Relaxed surfaces of LaNi2Ir3 (Amm2)

Miller indices refer to the conventional cell with roughly a = 4.2 Å, b = 5.3 Å, c = 8.9 Å. A slab's termination, or an adsorbate's site, needn't be the most stable one. Unless it was free, the lattice is the bulk crystal's, which may come from another functional.

A (001) slab (24 Ir, 8 La and 16 Ni atoms), relaxed in r2SCAN with the first 28 atoms held:
48
Lattice="6.7614 0 0 1.6467 6.5578 0 0 0 33.2609" pbc="T T F"
La 2.102 1.639 12.215
La 6.306 4.918 12.215
Ni 5.483 1.639 12.257
Ni 2.925 4.918 12.257
Ni 0 0 13.559
Ni 4.204 3.279 13.559
Ir 4.453 0.837 14.433
Ir 6.512 2.442 14.433
Ir 1.896 4.115 14.433
Ir 3.955 5.721 14.433
Ir 2.102 1.639 15.248
Ir 6.306 4.918 15.248
La 0 0 16.61
La 4.204 3.279 16.61
Ni 3.381 0 16.651
Ni 0.823 3.279 16.651
Ni 2.102 1.639 17.954
Ni 6.306 4.918 17.954
Ir 4.41 0.803 18.827
Ir 6.555 2.476 18.827
Ir 1.853 4.082 18.827
Ir 3.998 5.755 18.827
Ir 0 0 19.643
Ir 4.204 3.279 19.643
La 2.102 1.639 21.004
Ni 5.483 1.639 21.046
Ni 2.925 4.918 21.046
La 6.306 4.918 21.004
Ni 3.381 0 8.06
La 0 0 8.167
Ni 2.304 1.799 9.302
Ni 6.104 4.758 9.302
Ir 4.461 0.765 10.028
Ir 3.947 5.793 10.028
Ir 6.635 2.455 10.072
Ir 1.773 4.103 10.072
Ir 4.204 3.279 10.623
Ir 0 0 10.948
Ni 4.204 3.279 22.292
Ir 4.401 0.869 23.247
Ir 6.445 2.47 23.234
Ir 1.963 4.088 23.234
Ir 4.007 5.689 23.247
Ni 0 0 23.654
Ir 1.974 1.532 23.921
Ir 6.434 5.026 23.921
La 4.204 3.279 25.121
Ni 0.823 3.279 25.246

A (001) slab (12 Ir, 4 La and 8 Ni atoms), relaxed in r2SCAN with the first 12 atoms held:
24
Lattice="4.1582 0 0 0 5.3315 0 0 0 31.8576" pbc="T T F"
La 0 2.666 12.215
Ni 2.079 0 12.257
Ni 0 0 13.559
Ir 2.079 1.305 14.433
Ir 2.079 4.026 14.433
Ir 0 2.666 15.248
La 0 0 16.61
Ni 2.079 2.666 16.651
Ni 0 2.666 17.954
Ir 2.079 1.36 18.827
Ir 2.079 3.971 18.827
Ir 0 0 19.643
Ni 2.079 2.666 7.948
La 0 0 8.019
Ni 0 2.666 9.17
Ir 2.079 1.363 9.999
Ir 2.079 3.968 9.999
Ir 0 0 10.857
Ni 2.079 0 21.048
La 0 2.666 21.028
Ir 2.079 1.281 23.211
Ir 2.079 4.051 23.211
Ni 0 0 23.71
Ir 0 2.666 23.819

A (011) slab (9 Ir, 3 La and 6 Ni atoms), relaxed in r2SCAN with the first 6 atoms held:
18
Lattice="4.1582 0 0 0 5.1401 0 0 0 27.7462" pbc="T T F"
Ir 2.079 2.592 12.378
La 0 5.131 12.391
Ir 0 2.584 13.964
Ir 2.079 1.181 14.705
Ni 2.079 3.784 14.692
Ni 0 4.898 15.368
Ir 2.079 0.212 7.884
La 0 2.676 7.869
Ir 0 0.15 9.349
Ir 2.079 3.901 10.13
Ni 2.079 1.363 10.175
Ni 0 2.519 10.8
La 0 2.349 16.91
Ir 2.079 4.959 16.945
Ir 0 4.949 18.765
Ir 2.079 3.529 19.102
Ni 2.079 1.074 19.175
Ni 0 2.219 19.604

A (102) slab (15 Ir, 5 La and 10 Ni atoms), relaxed in r2SCAN with the first 12 atoms held:
30
Lattice="5.3315 0 0 -2.6658 6.0502 0 0 0 30.1275" pbc="T T F"
La 0 0.008 12.322
Ir -1.305 3.018 12.336
Ir 1.305 3.018 12.336
Ni 0 5.082 13.246
Ni 2.666 1.407 13.861
Ir 2.666 3.855 14.407
La 0 2.866 15.343
Ir -1.305 5.876 15.357
Ir 1.305 5.876 15.357
Ni 2.666 1.889 16.267
Ni 2.666 4.264 16.881
Ir 0 0.663 17.427
Ni 0 1.723 7.958
Ir 0 4.064 8.57
La 2.666 3.245 9.161
Ir 1.314 0.141 9.284
Ir 4.018 0.141 9.284
Ni 0 2.207 10.229
Ni 0 4.63 10.915
Ir 2.666 1.096 11.301
La 0 5.652 18.344
Ir 1.362 2.665 18.443
Ir 3.97 2.665 18.443
Ni 2.666 4.638 19.316
Ni 0 0.992 19.808
Ir 0 3.399 20.67
Ir -1.321 5.506 21.26
Ir 1.321 5.506 21.26
La 2.666 2.381 21.42
Ni 0 1.375 22.084

A (104) slab (36 Ir, 12 La and 24 Ni atoms), relaxed in r2SCAN with the first 26 atoms held:
72
Lattice="9.7767 0 0 2.9074 10.259 0 0 0 27.2969" pbc="T T F"
La 8.533 3.123 11.706
La 9.987 8.253 11.706
Ir 3.632 4.512 12.445
Ir 5.086 9.642 12.445
Ir 4.685 0.086 12.695
Ni 9.556 0.063 12.714
Ir 5.396 2.598 12.695
Ir 6.138 5.216 12.695
Ni 11.01 5.192 12.714
Ir 6.85 7.728 12.695
Ni 7.202 0.73 12.894
Ni 8.655 5.859 12.894
La 2.293 2.121 13.648
La 3.747 7.25 13.648
Ir 7.169 3.51 14.387
Ir 8.623 8.639 14.387
Ir 8.934 1.596 14.638
Ir 9.675 4.213 14.638
Ir 10.387 6.725 14.638
Ir 11.129 9.343 14.638
Ni 4.77 4.19 14.657
Ni 6.224 9.319 14.657
Ni 2.416 4.857 14.837
Ni 3.87 9.986 14.837
La 5.831 1.118 15.591
La 7.284 6.248 15.591
La 9.547 0.062 8.009
Ir 4.84 1.384 8.732
Ir 6.299 6.531 8.737
Ni 2.489 2.036 8.928
Ir 7.393 2.122 8.887
Ir 7.976 4.565 8.886
Ni 3.963 7.216 8.927
Ir 8.766 7.313 8.886
Ir 9.553 9.702 8.885
Ni 9.881 2.972 9.131
Ni 11.219 7.672 9.124
La 4.974 4.107 9.68
La 6.5 9.257 9.763
Ir 10.022 5.47 10.211
Ir 8.442 0.377 10.509
Ir 1.136 1.09 10.723
Ir 1.903 3.591 10.748
Ir 2.65 6.201 10.744
Ir 3.313 8.733 10.722
Ni 6.044 1.064 10.816
Ni 7.551 6.167 10.819
Ni 3.682 1.718 10.948
Ni 5.162 6.851 10.931
Ir 0.899 2.493 16.408
Ir 2.369 7.669 16.408
Ni 8.248 3.207 16.531
Ni 9.721 8.325 16.52
Ir 2.704 0.579 16.634
Ir 3.385 3.244 16.585
Ir 4.089 5.719 16.587
Ir 4.911 8.348 16.64
Ni 7.375 8.996 16.792
La 9.25 0.144 17.557
La 10.722 5.279 17.554
Ni 5.42 4.006 17.872
Ir 4.583 1.661 18.178
Ir 5.933 6.443 18.182
Ir 7.042 2.166 18.435
Ir 7.768 4.728 18.431
Ir 8.425 7.287 18.384
Ir 9.16 9.891 18.391
Ni 2.134 2.154 18.48
Ni 9.487 2.849 18.541
Ni 3.59 7.309 18.483
Ni 10.892 8.001 18.532
La 6.402 9.276 19.334

A (111) slab (15 Ir, 5 La and 10 Ni atoms), relaxed in r2SCAN with the first 11 atoms held:
30
Lattice="5.1401 0 0 2.3751 6.1701 0 0 0 29.9343" pbc="T T F"
Ir 2.548 4.217 12.419
Ni 0.242 0.608 12.898
Ni 1.356 2.508 13.979
Ir 3.959 2.499 13.987
La 5.149 5.609 13.964
Ir 2.556 4.447 15.024
Ir 5.313 0.849 15.492
Ni 5.383 3.41 15.97
La 2.774 2.241 17.036
Ir 3.959 5.301 17.059
Ni 6.496 5.31 17.051
La 5.13 0.145 7.915
Ni 3.74 3.013 7.986
Ir 6.293 3.048 8.036
Ir 4.912 4.972 8.855
Ir 2.517 1.356 9.331
Ni 2.606 4.027 9.838
La 5.128 2.845 10.949
Ni 3.74 5.875 10.913
Ir 6.364 5.892 10.908
Ir 2.539 1.68 11.911
Ir 5.406 1.077 18.098
Ir 5.271 3.694 18.617
Ni 2.911 0.062 18.944
Ni 4.089 1.892 19.993
Ir 1.509 1.983 20.237
La 2.673 5.003 20.154
Ir 2.836 0.058 21.337
Ir 5.156 3.77 21.299
Ni 3.221 2.374 22.045

A (113) slab (15 Ir, 5 La and 10 Ni atoms), relaxed in r2SCAN with the first 12 atoms held:
30
Lattice="6.6115 0 0 0.4656 6.7453 0 0 0 25.5219" pbc="T T F"
Ni 4.65 2.242 10.981
La 0.007 -0.001 11.071
Ir 3.288 0.023 11.075
Ni 6.824 3.374 11.102
Ir 2.453 4.501 11.148
Ir 4.851 4.542 12.189
Ni 0.654 4.625 13.165
Ir 4.602 0.139 13.332
La 2.623 2.382 13.255
Ir 5.904 2.406 13.259
Ni 2.828 5.757 13.286
Ir 0.389 0.18 14.374
Ir 6.674 6.455 8.115
La 4.444 4.392 8.813
Ni 2.406 6.69 8.89
Ni 4.247 0.895 9.013
Ir 6.452 2.081 8.971
Ir 1.057 4.362 8.996
Ir 2.322 2.195 9.901
Ni 2.719 0.296 15.334
Ni 4.955 1.379 15.412
La 5.213 4.761 15.371
Ir 1.917 4.792 15.465
Ir 0.59 2.473 15.63
Ir 3.011 2.541 16.669
Ni 5.406 2.686 17.388
Ir 4.029 0.359 17.468
La 0.657 0.279 17.583
Ni 1.085 3.779 17.619
Ir 3.393 4.899 17.605

A (120) slab (30 Ir, 10 La and 20 Ni atoms), relaxed in r2SCAN:
60
Lattice="8.7896 0 0 0 9.8787 0 0 0 26.861" pbc="T T F"
Ni 4.344 8.094 8.21
La 0.009 0.102 8.905
Ir 5.763 0.065 8.916
Ni 3.078 0.165 8.908
Ir 1.236 4.926 8.875
La 4.419 4.993 8.911
Ni 7.54 4.996 8.91
Ir 2.237 7.322 8.983
Ir 6.621 2.568 9.082
Ir 6.503 7.457 9.103
Ir 2.176 2.652 9.16
Ni 8.736 6.759 10.034
Ni 4.384 1.814 10.05
Ir 2.174 1.069 11.143
Ir 6.557 5.983 11.14
Ir 1.368 8.521 11.073
Ir 6.602 1.025 11.217
Ir 5.732 3.539 11.232
La 0.01 3.562 11.238
Ir 2.199 5.925 11.166
La 4.402 8.506 11.214
Ni 7.468 8.488 11.203
Ni 3.134 3.533 11.252
Ni 8.769 0.359 12.299
Ni 4.366 5.317 12.315
Ir 1.444 2.058 13.434
Ir 2.169 4.572 13.395
La 0.035 7.042 13.375
Ni 3.01 7.004 13.401
Ir 5.839 7.005 13.427
Ir 2.176 9.422 13.435
Ir 6.57 9.52 13.426
La 4.43 2.021 13.486
Ni 7.405 2.059 13.46
Ir 6.564 4.491 13.466
Ni 8.761 3.746 14.546
Ni 4.375 8.704 14.562
La 0.007 0.557 15.647
Ir 1.338 5.524 15.629
La 4.405 5.502 15.622
Ni 7.529 5.53 15.609
Ir 2.207 8.038 15.644
Ni 3.073 0.575 15.658
Ir 2.162 3.08 15.721
Ir 6.594 3.138 15.695
Ir 6.569 7.995 15.718
Ir 5.762 0.543 15.788
Ni 4.341 2.304 16.827
Ni 8.779 7.249 16.81
Ir 6.571 6.411 17.701
Ir 2.108 1.606 17.758
Ir 2.226 6.495 17.779
Ir 6.631 1.741 17.878
Ir 1.368 8.998 17.945
La 0.024 4.07 17.95
Ni 3.146 4.067 17.951
Ir 5.63 4.138 17.986
Ni 7.473 8.898 17.953
La 4.404 8.961 17.956
Ni 8.739 0.969 18.651
